Relaxed point defects in Sn4ZrGa2O13 (P2/m)

Each is one defect in a periodic cell, named by the atoms that it adds and removes. Nearby atoms may have rearranged, and its site needn't be the most stable one. Unless it was free, the lattice is the bulk crystal's, which may come from another functional.

Sn in place of one Ga atom (Ga23O156Sn49Zr12, charge +1), loosely relaxed in r2SCAN:
240
Lattice="0 9.5423 0 -1.4825 0 10.5991 28.6238 0 0.1772" pbc="T T T"
O 21.682 0 0.17
O 21.682 3.181 0.17
O 21.682 6.361 0.17
O 26.61 1.59 0.595
O 26.61 4.771 0.595
O 26.61 7.952 0.595
Sn 25.327 0 0.814
O 12.504 1.578 0.801
Sn 25.327 3.181 0.814
O 12.518 4.771 0.783
Sn 25.327 6.361 0.814
O 12.503 7.964 0.801
O 24.026 1.59 1.027
O 24.026 4.771 1.027
O 24.026 7.951 1.027
O 0.238 0 1.289
O 0.237 3.18 1.289
O 0.237 6.361 1.289
O 3.616 -0.001 1.388
Sn 22.03 1.59 1.442
O 3.616 3.179 1.388
O 17.66 3.179 1.445
Sn 22.03 4.771 1.442
O 3.616 6.362 1.388
O 17.66 6.363 1.445
Sn 22.03 7.951 1.442
O 17.659 0 1.45
Zr 16.312 1.592 1.535
Zr 16.311 4.771 1.532
Zr 16.312 7.95 1.535
O 14.949 -0.001 1.572
O 14.95 3.181 1.569
O 14.95 6.361 1.568
O 8.5 1.588 1.887
O 8.504 4.771 1.891
O 8.5 7.953 1.886
O 20.028 1.59 1.994
O 20.028 4.771 1.994
Zr 12.944 6.354 2.048
O 20.028 7.951 1.994
Sn 7.153 -0.001 2.065
Zr 12.957 -0.001 2.084
Sn 7.154 3.184 2.055
Zr 12.944 3.188 2.05
Sn 7.154 6.357 2.055
O 5.871 1.59 2.205
O 5.866 4.77 2.193
O 5.871 7.951 2.205
Ga 19.212 -0.001 2.468
Ga 19.21 3.18 2.468
Ga 19.21 6.361 2.468
O 10.877 -0.001 2.636
O 10.873 3.184 2.594
O 10.873 6.357 2.593
O 22.238 0 2.736
Sn 3.865 1.59 2.675
O 22.239 3.181 2.736
Sn 3.865 4.771 2.674
O 22.239 6.361 2.736
Sn 3.865 7.951 2.675
O 25.642 0 2.849
O 25.642 3.181 2.849
O 25.642 6.361 2.849
Ga 10.006 1.599 2.948
Ga 10.006 7.941 2.948
Ga 10.003 4.77 2.977
O 1.862 1.59 3.095
O 1.862 4.771 3.093
O 1.862 7.952 3.095
Sn 0.563 0 3.325
Sn 0.563 3.181 3.324
Sn 0.563 6.361 3.324
O 13.233 1.599 3.369
O 13.218 4.772 3.361
O 13.233 7.943 3.369
O 16.558 1.594 3.544
O 16.575 4.771 3.536
O 16.558 7.949 3.544
O 27.903 1.59 3.744
O 27.903 4.771 3.744
O 27.903 7.951 3.744
O 4.189 -0.001 3.957
O 4.187 3.181 3.956
O 4.187 6.36 3.956
O 7.568 6.352 4.05
Sn 25.868 1.59 4.147
O 7.568 3.188 4.05
Sn 25.868 4.771 4.147
Sn 25.868 7.952 4.147
O 7.578 9.541 4.069
O 18.821 0 4.283
O 18.823 3.18 4.284
O 18.823 6.363 4.284
O 23.842 1.59 4.547
O 23.843 4.771 4.547
O 23.842 7.952 4.547
Ga 16.801 0 4.697
Ga 16.799 3.187 4.698
Ga 16.8 6.356 4.698
Sn 22.537 0 4.793
O 9.754 1.612 4.812
Sn 22.537 3.181 4.793
O 9.77 4.771 4.832
Sn 22.537 6.362 4.793
O 9.757 7.926 4.812
O 21.228 1.59 4.966
O 21.228 4.771 4.966
O 21.228 7.952 4.966
O 14.931 0 5.219
Ga 7.708 1.618 5.19
O 14.928 3.203 5.224
Ga 7.742 4.77 5.21
O 14.929 6.34 5.225
Ga 7.706 7.923 5.19
O 0.991 0 5.345
O 0.991 3.181 5.344
O 0.991 6.361 5.344
O 26.147 0 5.427
Sn 13.642 1.612 5.389
O 26.147 3.181 5.427
Sn 13.578 4.772 5.398
O 26.147 6.361 5.427
Sn 13.643 7.93 5.388
O 12.309 0 5.532
O 12.252 3.172 5.549
Ga 19.395 1.592 5.568
Ga 19.397 4.772 5.569
O 12.252 6.37 5.55
Ga 19.395 7.951 5.568
O 5.899 1.592 5.806
O 5.908 4.771 5.807
O 5.898 7.95 5.806
O 17.381 1.593 5.938
O 17.386 4.772 5.939
O 17.381 7.951 5.938
Sn 4.581 -0.001 5.979
Sn 4.585 3.183 5.978
Sn 4.584 6.358 5.978
Sn 10.362 0 6.063
Ga 10.388 3.226 6.076
Ga 10.387 6.318 6.073
O 3.287 1.59 6.228
O 3.286 4.77 6.226
O 3.287 7.951 6.228
O 8.289 0 6.511
O 8.335 3.178 6.482
O 8.333 6.365 6.481
Sn 1.254 1.59 6.626
Sn 1.253 4.771 6.626
Sn 1.254 7.951 6.626
O 19.569 0 6.716
O 19.572 3.181 6.717
O 19.572 6.362 6.717
O 22.952 0 6.815
O 22.952 3.181 6.815
O 22.952 6.361 6.815
O -0.772 1.59 7.032
O -0.772 4.771 7.031
O -0.772 7.952 7.032
O 10.59 4.772 7.243
O 10.6 1.646 7.252
O 10.599 7.897 7.253
Sn 26.56 0 7.447
O 13.924 1.591 7.421
Sn 26.56 3.181 7.447
O 13.905 4.771 7.431
Sn 26.56 6.361 7.447
O 13.923 7.951 7.421
O 25.27 1.59 7.682
O 25.27 4.771 7.682
O 25.27 7.951 7.682
Ga 17.142 1.592 7.784
Ga 17.14 4.772 7.784
Ga 17.142 7.952 7.784
O 1.499 -0.001 7.922
O 1.498 3.181 7.922
O 1.498 6.361 7.922
O 4.912 0 8.033
O 4.895 3.18 8.033
O 4.894 6.362 8.033
Sn 23.26 1.59 8.097
Sn 23.26 4.771 8.097
Sn 23.26 7.952 8.097
O 16.269 0 8.173
O 16.268 3.181 8.174
O 16.268 6.362 8.174
Ga 7.9 0 8.344
Ga 7.942 3.184 8.303
Ga 7.943 6.359 8.302
O 21.265 1.59 8.58
O 21.265 4.771 8.58
O 21.265 7.952 8.58
Zr 14.23 0 8.741
Sn 19.974 0 8.711
Zr 14.228 3.182 8.743
Sn 19.974 3.181 8.711
Zr 14.228 6.36 8.743
Sn 19.974 6.361 8.711
O 7.105 1.602 8.783
O 7.11 4.772 8.765
O 7.105 7.94 8.782
O 18.629 1.59 8.884
O 18.629 4.771 8.883
O 18.629 7.951 8.884
O 12.176 0 9.185
O 12.188 3.176 9.224
O 12.188 6.366 9.225
O 9.488 0 9.294
Sn 5.097 1.592 9.329
Zr 10.85 1.599 9.316
O 9.484 3.18 9.33
Sn 5.104 4.771 9.323
Zr 10.852 4.771 9.263
O 9.484 6.362 9.33
Sn 5.098 7.949 9.329
Zr 10.85 7.942 9.316
O 23.526 0 9.383
O 23.527 3.181 9.383
O 23.527 6.361 9.383
O 26.905 0 9.482
O 26.905 3.181 9.482
O 26.905 6.361 9.482
O 3.108 1.589 9.748
O 3.111 4.771 9.746
O 3.108 7.953 9.748
Sn 1.798 -0.001 9.957
O 14.611 1.588 10.003
Sn 1.803 3.181 9.956
O 14.622 4.771 10.002
Sn 1.803 6.36 9.956
O 14.611 7.955 10.003
O 0.526 1.591 10.179
O 0.526 4.771 10.18
O 0.526 7.95 10.18
O 5.46 0 10.601
O 5.455 3.182 10.599
O 5.455 6.359 10.599
Sn 27.135 1.59 10.773
Sn 27.135 4.771 10.774
Sn 27.135 7.951 10.774
